Relaxed surfaces of ZnBe2Se3 (Cc)

Miller indices refer to the conventional cell with roughly a = 6.6 Å, b = 11.4 Å, c = 6.5 Å, beta = 109.1°. A slab's termination, or an adsorbate's site, needn't be the most stable one. Unless it was free, the lattice is the bulk crystal's, which may come from another functional.

A (13-3) slab (24 Be, 36 Se and 12 Zn atoms), relaxed in r2SCAN+rVV10 with the first 24 atoms held:
72
Lattice="11.258 0 0 -3.7669 10.6414 0 0 0 23.5654" pbc="T T F"
Se 4.271 9.874 10.717
Be 2.389 3.288 10.815
Be 6.158 3.33 10.84
Zn 9.929 3.356 10.847
Se 4.262 4.481 10.841
Se 7.924 4.722 10.821
Zn -1.368 8.632 10.815
Be 2.397 8.65 10.839
Se -3.322 10.07 10.84
Se 0.662 4.747 10.853
Be 6.184 8.678 10.864
Se 0.636 9.991 10.975
Se 2.418 1.895 12.591
Be 0.544 0.67 12.712
Be 4.331 0.699 12.738
Zn 8.036 0.652 12.689
Se 6.083 2.091 12.714
Be 8.027 5.95 12.688
Be 0.538 5.992 12.713
Zn 4.309 6.018 12.721
Se -1.358 7.143 12.715
Se 2.303 7.384 12.694
Se 6.3 7.409 12.727
Se 10.041 2.012 12.848
Se 4.28 4.509 6.874
Se 0.486 9.896 6.897
Se 0.685 4.822 7.026
Se 7.862 4.826 7.007
Se -3.054 10.114 7.028
Se 4.076 10.106 6.965
Be 2.417 3.659 7.542
Zn 9.899 3.712 7.48
Be -1.324 8.93 7.539
Be 2.318 8.995 7.539
Zn 6.138 9.066 7.489
Be 6.142 3.658 7.556
Se -1.354 7.191 8.842
Be 0.526 0.643 8.912
Zn 4.286 0.647 8.893
Be 8.01 0.597 8.878
Se 9.89 1.814 8.922
Zn 4.259 5.919 8.859
Be 0.563 5.988 8.921
Be 7.998 5.97 8.912
Se 2.286 2.041 8.976
Se 6.279 2.045 9.004
Se 2.307 7.387 8.99
Se 6.24 7.31 9.091
Se 8.052 4.535 14.471
Be 6.177 3.313 14.644
Se 0.481 4.72 14.559
Be 2.408 8.615 14.602
Be 6.173 8.629 14.639
Se 4.286 9.797 14.59
Se -3.296 10.017 14.575
Se 0.655 10.048 14.573
Zn 2.42 3.241 14.667
Be 9.964 3.341 14.659
Se 4.397 4.658 14.732
Zn -1.307 8.598 14.723
Be 0.573 1.01 16.004
Be 4.31 1.012 16.02
Be 0.576 6.329 16.012
Be 4.298 6.399 15.995
Zn 8.089 1.03 16.061
Zn 8.076 6.292 16.089
Se 2.416 7.362 16.443
Se 6.065 2.151 16.543
Se 6.079 7.481 16.544
Se 10.099 2.18 16.559
Se 2.435 1.854 16.67
Se -1.164 7.315 16.791

A (33-1) slab (24 Be, 36 Se and 12 Zn atoms), relaxed in r2SCAN+rVV10 with the first 24 atoms held:
72
Lattice="6.51 0 0 -0.0655 18.3753 0 0 0 23.5654" pbc="T T F"
Se 5.081 3.909 10.723
Se 0.723 6.828 10.742
Be 5.116 6.163 10.824
Zn 0.776 9.239 10.84
Be 0.835 0.043 10.859
Se 2.928 0.86 10.947
Be 2.993 3.105 10.858
Se 3.114 9.891 10.876
Zn 2.99 12.302 10.872
Se 5.285 13.097 10.859
Be 5.168 15.351 10.874
Se 0.737 16.173 10.967
Se 6.175 0.715 12.619
Se 3.958 16.171 12.599
Be 4.057 0.05 12.701
Zn 6.228 3.126 12.716
Zn 1.932 6.188 12.748
Se 4.227 6.984 12.735
Be 4.11 9.238 12.75
Be 6.222 12.304 12.735
Be 1.869 15.367 12.734
Se 2.056 3.778 12.752
Se 6.189 10.059 12.843
Se 1.805 13.122 12.823
Se 2.907 0.591 6.81
Se 5.399 3.676 6.939
Se 0.637 16.145 6.875
Se 1.053 6.998 7.024
Se 3.03 9.965 7.109
Se 5.12 13.016 7.07
Zn 3.249 2.834 7.474
Zn 5.497 5.962 7.519
Be 5.375 15.112 7.542
Be 0.965 18.186 7.505
Be 1.134 9.074 7.596
Be 3.249 12.056 7.579
Se 6.147 10.036 8.847
Zn 4.049 0.059 8.898
Be 6.269 3.125 8.91
Be 1.89 6.192 8.925
Be 4.052 9.216 8.938
Be 6.166 12.282 8.895
Se 1.776 12.958 8.856
Zn 1.773 15.376 8.882
Se 6.361 0.857 9.004
Se 4.116 16.015 9.024
Se 1.853 3.928 9.077
Se 3.992 6.974 9.074
Se 2.883 10.062 14.484
Se 5.056 13.009 14.495
Se 3.14 0.878 14.58
Be 2.938 12.331 14.631
Se 0.919 16.067 14.632
Zn 0.832 0.109 14.7
Be 3.032 3.116 14.659
Se 5.108 3.951 14.697
Be 5.124 6.193 14.685
Se 0.726 6.997 14.717
Be 0.784 9.265 14.707
Zn 5.075 15.43 14.663
Be 6.494 2.944 16.015
Be 2.121 5.915 15.976
Zn 4.323 9.023 16.076
Zn 0.087 12.137 16.092
Be 2.292 15.214 16.063
Be 4.33 18.318 16.071
Se 1.903 3.819 16.448
Se 4.026 6.729 16.547
Se 2.183 13.121 16.581
Se 6.217 0.915 16.693
Se 6.451 9.859 16.682
Se 4.058 16.268 16.707

A (010) slab (8 Be, 12 Se and 4 Zn atoms), relaxed in r2SCAN+rVV10:
24
Lattice="6.4819 0 0 -2.1254 6.1371 0 0 0 23.3825" pbc="T T F"
Se 5.389 0.633 6.87
Se 1.244 3.905 6.932
Zn -0.831 2.906 7.449
Be 1.36 5.979 7.453
Se 2.049 0.859 8.72
Be 6.413 0.054 8.757
Be 2.12 3.134 8.821
Se 4.218 3.952 9.037
Se 5.434 0.899 10.607
Zn 3.173 0.044 10.739
Se 1.043 3.749 10.729
Be 5.36 3.117 10.793
Zn 6.414 0.044 12.644
Be 2.119 3.117 12.59
Se 4.284 3.749 12.654
Se 2.193 0.899 12.775
Se 0.977 3.952 14.345
Be 3.172 0.054 14.626
Be 5.361 3.134 14.562
Se 5.29 0.859 14.662
Zn 2.41 2.906 15.933
Be -1.881 5.979 15.93
Se 2.148 0.633 16.513
Se 4.485 3.905 16.451

A (101) slab (24 Be, 36 Se and 12 Zn atoms), relaxed in r2SCAN+rVV10 with the first 24 atoms held:
72
Lattice="10.5711 0 0 0 11.2845 0 0 0 23.5739" pbc="T T F"
Se 6.664 6.563 10.733
Se 1.378 10.364 10.733
Be 2.636 0.94 10.841
Zn 7.914 0.972 10.835
Zn 2.628 4.67 10.835
Be 7.922 4.703 10.841
Se 1.229 2.684 10.854
Se 6.515 2.958 10.854
Be 7.915 8.414 10.85
Be 2.63 8.513 10.85
Se 1.328 6.717 10.959
Se 6.614 10.21 10.959
Se 4.017 0.921 12.615
Se 9.303 4.721 12.615
Be 5.268 2.772 12.732
Be 10.554 2.87 12.732
Zn 5.267 6.615 12.717
Be 10.561 6.582 12.722
Se 9.153 8.327 12.735
Se 3.868 8.6 12.735
Be 5.275 10.345 12.722
Zn 10.553 10.312 12.717
Se 9.253 1.074 12.841
Se 3.967 4.568 12.841
Se 1.389 6.563 6.861
Se 6.674 10.364 6.861
Se 6.443 2.643 7.024
Se 1.157 2.999 7.024
Se 6.48 6.775 6.99
Se 1.194 10.152 6.99
Zn 2.23 0.942 7.477
Be 7.615 0.9 7.518
Be 2.329 4.742 7.518
Zn 7.516 4.701 7.477
Be 2.298 8.378 7.547
Be 7.584 8.548 7.547
Se 9.339 0.924 8.834
Se 4.054 4.718 8.834
Be 0.013 2.797 8.927
Be 5.298 2.845 8.927
Zn 0.041 6.603 8.882
Be 5.309 6.597 8.88
Be 0.023 10.329 8.88
Zn 5.326 10.324 8.882
Se 3.899 8.35 9.01
Se 9.185 8.577 9.01
Se 3.986 1.052 9.077
Se 9.272 4.59 9.077
Se 1.384 6.567 14.488
Se 6.67 10.36 14.488
Se 6.533 2.7 14.578
Se 1.247 2.942 14.578
Be 7.924 0.936 14.653
Zn 2.702 0.982 14.71
Be 2.639 4.707 14.653
Zn 7.988 4.66 14.71
Se 6.629 6.685 14.749
Be 2.636 8.418 14.658
Be 7.921 8.509 14.658
Se 1.343 10.242 14.749
Be 4.925 2.847 16.035
Be 10.211 2.795 16.035
Be 4.89 6.557 16.017
Be 10.175 10.369 16.017
Zn 10.218 6.581 16.129
Zn 4.932 10.346 16.129
Se 9.186 0.943 16.492
Se 3.901 4.699 16.492
Se 3.782 8.312 16.562
Se 9.068 8.615 16.562
Se 3.942 1.107 16.808
Se 9.227 4.535 16.808
